Relaxed structures: Ca3As2P

In Ca3As2P, a fraction x of the Ca atoms was replaced by Sr. Every composition used one cell of 12 atoms with 6 of these sites, and the atoms and the lattice relaxed.

Ca3As2P (P-62m), relaxed in PBEsol (GPAW):
{"group": "P-62m", "cell": {"a": 7.741, "c": 5.746}, "sites": [["As", "4h", "1/3", "2/3", 0.2236], ["Ca", "3f", 0, 0.308, 0], ["Ca", "3g", 0, 0.6544, 0.5], ["P", "2e", 0, 0, 0.3018]]}

SrCa2As2P (Amm2), relaxed in PBEsol (GPAW):
{"group": "Amm2", "cell": {"a": 5.885, "b": 13.606, "c": 7.893}, "sites": [["As", "8f", 0.2137, 0.163, 0.4968], ["Ca", "2a", 0, 0, 0.695], ["Ca", "2b", 0.5, 0, 0.3473], ["Ca", "4d", 0, 0.1538, 0.1529], ["P", "4c", 0.3038, 0, 0.0078], ["Sr", "4e", 0.5, 0.1748, 0.8246]]}

Sr3Ca3As4P2 (P-62m), relaxed in HSE06 (VASP):
{"group": "P-62m", "cell": {"a": 7.992, "c": 6.043}, "sites": [["As", "4h", "1/3", "2/3", 0.2055], ["Ca", "3f", 0, 0.3054, 0], ["P", "2e", 0, 0, 0.3083], ["Sr", "3g", 0, 0.6481, 0.5]]}

Sr3Ca3As4P2 (P-62m), relaxed in PBEsol (GPAW):
{"group": "P-62m", "cell": {"a": 7.936, "c": 5.958}, "sites": [["As", "4h", "1/3", "2/3", 0.2095], ["Ca", "3f", 0, 0.3059, 0], ["P", "2e", 0, 0, 0.3046], ["Sr", "3g", 0, 0.6493, 0.5]]}

Sr5CaAs4P2 (Amm2), relaxed in PBEsol (GPAW):
{"group": "Amm2", "cell": {"a": 6.027, "b": 14.045, "c": 8.061}, "sites": [["As", "8f", 0.2105, 0.1632, 0.5041], ["Ca", "2a", 0, 0, 0.6932], ["P", "4c", 0.31, 0, 0.9937], ["Sr", "2b", 0.5, 0, 0.3492], ["Sr", "4d", 0, 0.152, 0.1507], ["Sr", "4e", 0.5, 0.1759, 0.8261]]}

Sr3As2P (P-62m), relaxed in PBEsol (GPAW):
{"group": "P-62m", "cell": {"a": 8.162, "c": 6.059}, "sites": [["As", "4h", "1/3", "2/3", 0.2114], ["P", "2e", 0, 0, 0.3123], ["Sr", "3f", 0, 0.3039, 0], ["Sr", "3g", 0, 0.6501, 0.5]]}
